Relaxed structures: amorphous Si61Y39 oxynitride with 27% N

A learned potential made each cell by melting and quenching, and DFT then relaxed it at 0 K.

A cell of the glass, with its volume free (N17O45Si24Y15), relaxed in r2SCAN+rVV10:
101
Lattice="10.9447 0 0 0 10.9447 0 0 0 10.9447" pbc="T T T"
Si 8.714 3.847 0.022
O 10.254 3.426 0.431
N 1.633 4.645 0.384
Si 9.634 8.309 0.353
N 1.437 1.692 0.519
N 9.961 9.974 0.545
O 5.389 3.182 0.557
O 8.109 7.945 0.705
N 2.165 10.073 0.82
N 4.286 0.836 1.081
Y 7.006 6.15 1.138
Si 3.429 9.05 1.124
O 10.76 7.417 1.241
Si 2.588 0.748 1.336
O 8.102 4.17 1.507
Y 6.294 10.55 1.481
O 2.928 7.588 1.563
Si 4.768 3.665 1.971
Si 1.913 4.5 2.019
Si 9.934 10.42 2.143
O 3.179 3.438 2.19
O 5.159 5.191 2.195
O 4.424 9.565 2.428
O 10.085 1.048 2.539
O 8.46 9.915 2.682
Y 9.584 3.084 2.813
O 0.656 3.868 2.848
O 2.18 5.751 3.033
Y 1.052 7.855 3.003
N 2.547 0.692 3.147
O 6.279 7.492 3.056
O 0.048 9.762 3.211
O 5.121 2.541 3.287
N 6.897 0.62 3.539
Y 4.179 6.823 3.589
Si 3.507 10.205 3.721
Si 3.634 1.76 4.037
O 2.81 8.813 4.138
Si 6.561 2.109 4.208
N 7.698 3.381 4.226
Si 8.059 10.488 4.205
Y 0.316 0.642 4.574
Si 6.821 7.609 4.596
N 4.358 0.307 4.747
O 5.417 4.784 4.733
O 7.733 6.188 4.746
O 10.516 2.798 4.922
Y 1.099 4.604 4.923
O 7.707 8.969 4.871
N 3.066 3.006 5.006
Si 7.05 4.74 5.01
O 0.526 6.929 4.98
N 9.108 0.219 5.344
O 3.166 5.652 5.382
Si 4.049 4.277 5.541
N 5.504 7.584 5.683
N 6.155 1.992 5.925
O 0.874 9.483 6.102
Si 5.291 0.465 6.195
Y 8.836 2.359 6.324
Si 0.482 7.845 6.349
O 1.275 1.014 6.615
O 7.152 4.357 6.629
O 9.926 7.845 6.927
N 6.1 10.163 6.971
O 1.449 4.259 7.124
Si 5.967 8.45 7.106
Si 5.949 3.3 7.155
N 4.45 4.075 7.18
Y 8.677 9.84 7.201
O 4.163 0.923 7.259
Y 3.507 6.524 7.424
O 1.598 7.36 7.397
Si 1.06 10.534 7.377
O 9.738 3.961 7.529
Y 2.731 2.442 7.733
O 7.432 7.978 7.715
O 8.242 0.958 8.15
Si 0.228 4.197 8.194
O 10.616 10.525 8.216
N 4.802 8.203 8.328
Y 8.959 6.488 8.463
O 6.453 2.797 8.577
O 2.186 10.364 8.553
Y 4.449 10.481 8.896
O 0.079 5.553 9.017
O 0.787 2.982 9.216
Si 7.332 1.611 9.313
O 3.814 1.934 9.585
O 3.231 6.762 9.704
O 10.081 7.874 9.787
Si 4.677 7.506 9.869
O 8.373 5.177 10.149
N 6.207 0.715 10.24
Y 0.609 10.862 10.261
O 8.257 2.427 10.361
O 5.805 6.561 10.415
Y 1.176 6.69 10.46
Si 4.888 1.764 10.774
Si 0.893 3.174 10.904
O 4.571 8.902 10.864

A cell of the glass, with its volume free (N17O45Si24Y15), relaxed in r2SCAN+rVV10:
101
Lattice="10.9253 0 0 0 10.9253 0 0 0 10.9253" pbc="T T T"
O 4.666 0.336 0.014
Y 7.543 7.77 0.233
Si 8.372 1.718 0.328
O 0.101 9.911 0.577
O 6.778 1.464 0.79
O 2.576 8.353 0.801
Si 6.062 10.88 0.764
O 3.001 2.711 0.889
Y 4.104 6.767 0.923
O 7.151 4.347 1.103
Y 5.211 3.36 1.544
O 6.036 7.81 1.784
O 8.796 8.667 1.792
O 8.912 2.092 1.862
Si 10.242 9.428 1.857
O 2.326 0.465 2.199
O 1.547 5.972 2.171
Si 2.582 1.994 2.262
O 4.394 5.187 2.342
O 5.752 10.449 2.291
Y 2.327 9.395 2.649
O 1.303 2.921 2.836
O 10 10.794 2.822
N 0.195 8.403 2.917
Si 5.76 8.894 3.006
Y 8.213 4.183 3.123
Si 9.174 1.164 3.18
Si 0.637 6.813 3.203
O 3.816 2.451 3.279
O 4.212 8.576 3.329
O 6.442 3.09 3.481
Y 2.731 4.768 3.495
O 10.299 5.996 3.874
O 7.848 0.751 4.042
O 9.855 2.427 4.04
O 7.531 6.083 3.969
Y 8.929 7.864 4.02
N 6.934 9.057 4.229
Si 0.549 2.611 4.282
O 1.874 6.961 4.433
O 1.014 1.103 4.585
Y 5.478 1.638 4.693
O 2.146 9.605 4.954
Si 7.648 10.33 5.05
N 0.943 3.877 5.267
O 9.235 9.839 5.407
Si 1.815 0.203 5.634
O 3.489 4.75 5.631
Si 7.493 5.775 5.575
Si 1.898 8.079 5.648
O 8.2 4.301 5.742
O 0.266 8.175 6.022
N 3.342 0.823 6.054
O 5.946 5.702 6.088
O 6.804 0.075 6.254
N 8.471 6.954 6.31
Si 2.042 4.334 6.423
Y 10.261 5.302 6.498
Si 4.834 4.628 6.619
Si 10.443 9.581 6.607
N 5.153 2.943 6.664
N 3.043 7.897 6.906
N 0.793 10.671 6.925
Si 3.731 2.02 7.201
N 1.499 5.62 7.305
O 2.52 3.154 7.44
Y 7.728 2.768 7.822
Si 8.831 7.64 7.841
O 9.81 3.678 7.918
O 8.974 1.03 8.037
N 4.326 5.496 8.041
Si 2.74 6.52 7.99
N 9.567 9.172 7.982
Y 2.849 10.067 7.954
Y 5.296 7.78 8.142
O 9.864 6.5 8.461
Y 7.611 10.456 8.542
O 5.021 9.953 8.606
O 7.428 7.975 8.663
N 3.583 1.359 8.758
O 6.334 1.29 8.99
N 6.803 4.496 9.222
Si 4.93 0.586 9.341
Si 10.339 3.317 9.435
Si 5.314 5.191 9.488
N 2.886 7.122 9.542
O 1.561 9.486 9.482
Y 10.71 10.89 9.464
O 0.463 2.058 9.585
Y 2.329 3.37 9.862
N 0.358 4.604 10.006
Si 10.392 6.04 10.044
O 5.598 6.736 10.123
N 8.798 3.057 10.281
Si 1.747 8.106 10.34
O 0.317 7.341 10.538
O 8.895 0.36 10.634
O 4.321 4.513 10.579
Si 7.902 4.554 10.56
O 6.791 9.812 10.739
N 8.883 5.916 10.82

A cell of the glass, with its volume free (N16O46Si23Y16), relaxed in r2SCAN+rVV10:
101
Lattice="11.0224 0 0 0 11.0224 0 0 0 11.0224" pbc="T T T"
Y 6.097 9.03 0.021
Si 6.938 2.538 0.306
O 1.939 5.496 0.345
O 4.493 5.443 0.424
O 10.121 0.076 0.56
Si 9.947 1.656 0.872
O 8.788 6.51 0.909
Y 6.675 5.681 1.139
Y 9.321 9.092 1.139
O 8.335 1.988 1.18
Si 3.173 5.128 1.315
O 7.51 10.067 1.299
Si 3.559 10.363 1.373
Si 4.304 2.383 1.51
O 1.904 10.293 1.467
N 5.93 2.808 1.668
N 10.636 4.708 1.909
O 4.17 0.762 2.076
O 10.904 2.056 2.128
N 3.3 3.603 2.145
N 3.998 8.813 2.099
Si 9.536 5.893 2.195
O 6.38 7.631 2.156
Y 6.854 0.724 2.604
N 2.938 5.986 2.831
O 10.133 7.25 2.926
Si 11.01 3.468 2.987
O 10.684 9.681 2.994
Si 1.286 10.149 2.98
O 8.279 5.331 3.143
Si 5.477 8.569 3.118
Si 3.177 7.645 3.27
N 1.687 8.471 3.497
Si 2.762 4.376 3.645
N 6.078 9.966 3.74
Si 0.03 8.233 3.788
O 1.55 0.334 3.91
O 9.717 3.267 4.02
N 1.306 3.647 4.042
N 4.542 7.717 4.335
Si 8.662 4.438 4.476
O 7.806 0.558 4.659
O 7.53 3.457 5.034
O 3.699 4.429 5.034
Si 6.995 10.211 5.125
O 6.524 5.982 5.265
O 10.672 8.159 5.331
Y 1.474 1.75 5.518
O 8.054 9.071 5.549
O 9.352 5.36 5.632
Si 5.298 6.95 5.645
O 5.203 2.073 5.988
Y 8.806 1.869 6.109
O 3.112 0.387 6.287
Y 5.961 4.036 6.352
O 10.733 2.489 6.53
Y 8.336 7.161 6.517
N 5.892 10.586 6.529
Si 3.157 4.739 6.645
Si 4.615 0.804 6.732
O 2.166 3.397 6.797
N 4.213 6.285 6.754
O 6.162 7.904 6.75
Si 0.21 8.668 6.8
O 1.921 5.864 6.919
O 1.849 8.341 6.888
O 0.303 10.26 7.078
Y 0.066 4.542 7.165
Si 2.934 7.23 7.442
Si 5.594 9.213 7.532
O 4.047 8.782 7.745
O 7.462 2.9 7.816
N 10.29 7.681 7.805
O 8.937 0.586 7.888
O 4.158 4.14 7.931
O 6.946 5.374 8.03
Y 2.419 10.322 8.132
Y 6.972 0.697 8.488
N 4.443 0.9 8.471
O 9.375 4.645 8.722
Si 7.818 4.195 8.831
O 1.469 1.034 8.913
O 6.399 9.515 8.894
Y 2.576 2.818 8.989
O 1.045 4.241 9.077
O 3.02 6.97 9.082
Y 5.066 5.837 9.222
Y 10.523 0.293 9.28
Si 10.551 8.186 9.39
O 0.928 9.151 9.555
O 9.371 9.125 9.978
Si 4.672 0.818 10.156
N 7.212 3.959 10.415
O 6.316 7.028 10.443
O 10.324 2.409 10.52
O 11.002 7.053 10.485
N 6.317 1.113 10.562
Y 10.724 4.728 10.602
Y 2.053 7.636 10.849
N 4.083 10.338 10.79
O 3.825 2.12 10.907

A cell of the glass, with its volume free (N17O45Si24Y15), relaxed in r2SCAN+rVV10:
101
Lattice="10.955 0 0 0 10.955 0 0 0 10.955" pbc="T T T"
O 3.156 8.875 0.269
Si 7.738 0.479 0.354
O 6.376 1.515 0.742
Si 4.245 9.986 0.72
Si 5.427 5.339 0.786
O 0.808 9.872 0.807
N 6.187 6.839 0.907
N 2.533 3.583 1.198
Y 1.72 1.494 1.302
O 1.22 6.317 1.26
O 6.561 4.224 1.375
O 10.404 2.162 1.482
O 3.588 0.272 1.564
N 9.665 5.222 1.587
O 5.241 9.349 1.828
O 8.294 0.228 1.867
Si 6.284 2.692 1.962
O 4.327 5.366 1.966
Si 6.154 7.96 2.21
N 7.81 8.494 2.214
Si 3.634 3.961 2.391
Si 0.054 5.92 2.374
N 4.811 2.715 2.78
O 7.609 2.613 2.859
Y 0.637 9.351 2.862
Si 8.074 9.978 2.975
Y 7.898 4.897 3.058
O 1.01 0.618 3.238
O 10.666 7.317 3.16
Y 9.602 1.737 3.443
Y 4.585 0.33 3.603
O 0.565 4.998 3.703
O 5.696 7.531 3.693
O 3.048 4.517 3.873
O 6.751 10.332 3.943
N 9.51 10.296 3.883
O 2.714 9.491 4.004
O 2.967 1.847 4.36
Si 1.511 1.241 4.703
O 8.945 3.702 4.655
O 6.113 4.62 4.736
Si 1.834 5.135 4.79
O 8.063 6.352 4.917
N 0.144 2.039 5.214
Y 6.835 8.502 5.247
Y 4.368 3.36 5.287
O 1.73 6.675 5.275
O 0.427 9.118 5.292
Y 10.356 6.941 5.433
O 5.5 1.414 5.502
Si 2.054 9.531 5.482
Si 9.849 9.917 5.516
Si 6.953 5.502 5.751
O 1.923 0.135 5.864
O 8.953 8.617 5.937
Si 9.214 3.925 6.214
O 2.271 4.473 6.275
O 10.407 4.972 6.517
O 6.017 6.492 6.654
O 2.79 8.787 6.689
N 9.77 0.048 6.774
Si 10.624 1.506 6.763
O 7.808 4.616 6.859
Si 5.627 1.601 7.101
O 9.497 2.7 7.227
O 5.336 3.228 7.419
N 6.274 9.165 7.411
Y 2.432 6.781 7.489
O 0.199 7.246 7.528
O 4.347 0.868 7.803
N 0.892 1.837 7.869
Si 5.918 7.628 7.954
O 6.827 1.241 8.107
Y 0.684 3.967 8.173
Y 4.026 9.776 8.321
O 4.351 7.448 8.39
Y 8.182 10.463 8.396
Y 6.541 4.741 8.834
O 6.877 6.925 9.043
Si 10.654 7.62 9.023
Si 1.672 1.213 9.194
O 9.426 8.637 9.193
N 2.121 10.553 9.355
N 2.078 5.189 9.698
Y 4.948 1.762 9.814
N 2.816 2.398 9.771
N 1.259 7.905 9.788
N 10.428 6.216 10.048
O 10.325 3.6 10.235
N 8.736 1.285 10.268
O 8.069 4.907 10.265
O 4.864 10.578 10.298
O 0.51 1.307 10.409
N 4.792 4.37 10.398
Si 3.023 3.957 10.52
Si 1.737 9.394 10.51
Si 1.174 6.337 10.574
O 7.429 10.003 10.586
Si 10.077 2.051 10.837
Si 9.561 4.961 10.846
Y 7.995 7.833 10.883

A cell of the glass, with its volume free (N17O45Si24Y15), relaxed in r2SCAN+rVV10:
101
Lattice="10.8215 0 0 0 10.8215 0 0 0 10.8215" pbc="T T T"
O 6.829 4.006 0.245
Si 3.556 5.846 0.196
Si 8.226 6.718 0.152
Si 3.82 0.934 0.476
O 0.48 1.167 0.631
N 1.939 5.897 0.579
Y 0.786 9.701 0.573
O 4.181 4.334 0.712
N 8.976 0.098 0.89
Si 9.721 1.645 0.876
Y 4.798 8.848 0.916
N 6.854 9.653 0.885
O 4.422 6.751 1.239
O 2.953 2.087 1.302
O 0.235 4.315 1.503
O 8.233 6.186 1.685
O 4.408 0.116 1.797
O 2.512 9.246 1.803
Si 3.662 3.406 2.008
Y 6.093 5.307 1.973
Si 7.558 10.798 1.968
O 6.888 1.468 2.079
Si 1.481 5.243 2.082
O 10.535 8.588 2.076
O 9.684 2.276 2.389
Y 1.078 1.894 2.802
Y 9.296 4.549 2.763
N 5.022 3.342 2.925
N 2.455 4.125 2.935
Si 3.391 10.066 2.882
Si 6.414 2.455 3.305
O 7.416 3.77 3.289
O 0.822 6.162 3.287
N 4.539 8.998 3.506
O 7.797 10.355 3.511
Si 10.687 9.074 3.577
O 10.782 10.706 3.642
O 2.598 0.4 3.654
O 5.469 6.308 3.799
O 1.235 8.542 4.343
Si 4.554 7.547 4.429
Si 1.519 6.952 4.589
O 9.53 8.577 4.651
N 6.253 1.589 4.778
Y 4.158 4.559 4.788
N 3.148 6.674 4.829
O 0.556 2.177 4.94
O 9.608 4.835 4.855
Y 6.095 10.001 4.967
Y 9.3 0.499 5.161
O 3.624 2.49 5.356
Y 2.019 0.591 5.758
Si 4.945 1.724 5.846
N 5.26 8.062 5.927
Y 0.541 4.022 6.002
N 0.963 6.298 6.041
N 7.876 6.786 5.983
O 4.352 0.202 6.14
Si 8.609 5.259 6.062
Si 8.861 8.288 6.132
O 7.678 3.951 6.258
N 7.967 9.698 6.41
O 5.228 5.491 6.553
Si 6.197 6.827 6.568
N 0.066 10.781 6.779
O 2.601 4.183 7.007
O 5.618 2.506 7.222
N 8.276 1.413 7.336
Si 7.275 2.766 7.293
O 9.711 5.296 7.33
Y 3.011 6.558 7.267
N 10.135 8.105 7.326
Si 0.001 6.569 7.395
O 2.118 8.972 7.465
Si 0.499 9.393 7.663
O 2.676 1.464 7.815
Si 7.588 10.664 7.766
O 0.556 3.019 8.078
Si 2.237 2.989 8.106
O 6.049 10.664 8.107
O 6.52 7.054 8.165
Y 3.983 10.336 8.385
O 0.976 6.225 8.643
Y 10.259 1.092 8.683
O 7.322 3.603 8.728
O 0.349 9.882 9.244
O 8.406 10.295 9.174
N 4.263 5.902 9.436
Si 5.517 7.06 9.412
Y 5.071 3.581 9.512
O 4.763 8.501 9.548
O 2.625 3.532 9.56
Y 0.56 4.564 10.089
O 8.893 5.413 10.128
Si 8.145 3.862 10.151
O 4.87 1.622 10.318
N 9.385 2.754 10.415
O 3.029 10.631 10.439
O 8.893 8.154 10.591
O 6.607 6.836 10.663
Si 8.226 9.697 10.716

A cell of the glass, with its volume free (N17O45Si24Y15), relaxed in r2SCAN+rVV10:
101
Lattice="11.0071 0 0 0 11.0071 0 0 0 11.0071" pbc="T T T"
O 3.251 7.156 0.022
O 0.84 9.031 0.04
O 0.168 2.359 0.144
O 5.547 0.156 0.347
Y 6.602 2.081 0.288
O 8.706 2.289 0.287
N 2.652 1.38 0.539
Si 10.303 6.376 0.503
Si 4.653 6.487 0.524
O 5.773 7.715 0.494
Si 9.969 1.369 0.632
O 2.081 4.053 0.717
O 7.881 9.22 0.719
O 3.263 9.853 0.773
O 4.892 3.158 0.972
N 9.315 5.105 0.99
Si 1.573 2.579 1.105
Y 10.011 9.304 1.353
Si 6.839 8.327 1.552
Si 2.826 0.138 1.683
O 0.234 6.931 1.74
Y 2.165 8.181 1.666
N 4.41 5.7 2.035
Si 5.654 10.9 1.997
O 10.099 0.664 2.081
O 6.882 4.387 2.09
Si 5.238 4.17 2.16
Si 8.17 5.458 2.204
O 7.552 7.037 2.261
O 6.723 0.997 2.512
O 6.037 9.377 2.515
O 4.183 0.189 2.663
N 0.919 2.543 2.673
N 1.593 10.778 2.757
Y 0.262 4.774 2.918
Si 0.432 0.984 3.15
O 10.148 9.081 3.548
N 4.463 3.736 3.621
Si 3.731 5.319 3.637
N 9.024 5.413 3.638
O 2.142 5.184 3.934
N 2.543 8.125 3.985
N 10.829 0.664 4.685
O 8.645 2.845 4.713
Y 7.091 1.35 4.814
N 4.497 6.204 4.826
Y 3.095 10.582 4.821
O 4.764 1.192 4.913
Si 9.147 4.362 4.926
Si 10.454 10.03 4.886
Si 4.614 2.788 5.048
O 10.786 4.032 5.107
O 0.166 6.757 5.194
Si 3.707 7.617 5.158
Si 1.331 7.862 5.185
Y 8.971 7.46 5.273
O 6.086 3.196 5.616
O 0.851 9.365 5.576
O 6.814 7.617 5.845
Y 6.245 5.385 5.919
N 4.419 8.948 5.857
N 9.162 9.642 5.863
O 3.422 3.183 6.132
Y 1.465 4.901 6.227
N 8.517 5.211 6.223
Y 10.291 2.063 6.346
O 2.435 7.163 6.317
O 2.556 0.629 6.586
O 8.332 1.059 6.587
Si 5.903 8.748 6.608
O 6.647 10.213 6.579
Si 8.239 10.483 6.973
Si 2.635 2.086 7.198
O 1.22 2.873 7.191
O 8.912 7.334 7.724
O 5.363 5.32 7.821
Si 8.983 5.703 7.775
N 10.609 5.138 8.034
O 5.776 8.293 8.223
O 10.043 1.61 8.649
O 2.275 5.336 8.634
N 8.533 10.216 8.621
O 3.324 2.029 8.692
Y 3.824 7.135 8.715
O 0.301 10.213 8.748
O 0.922 7.544 8.817
N 7.932 5.123 9.042
Si 0.767 5.933 8.959
Si 9.923 0.044 9.083
O 2.762 9.262 9.1
Si 6.239 4.806 9.151
Y 7.857 8.223 9.435
O 5.993 3.208 9.51
Si 1.174 9.033 9.454
Y 3.672 0.056 9.938
Y 9.721 3.821 9.936
Y 3.583 3.729 10.161
N 5.099 5.552 10.229
O 0.297 5.558 10.479
O 9.911 0.009 10.752
O 9.567 7.598 10.781
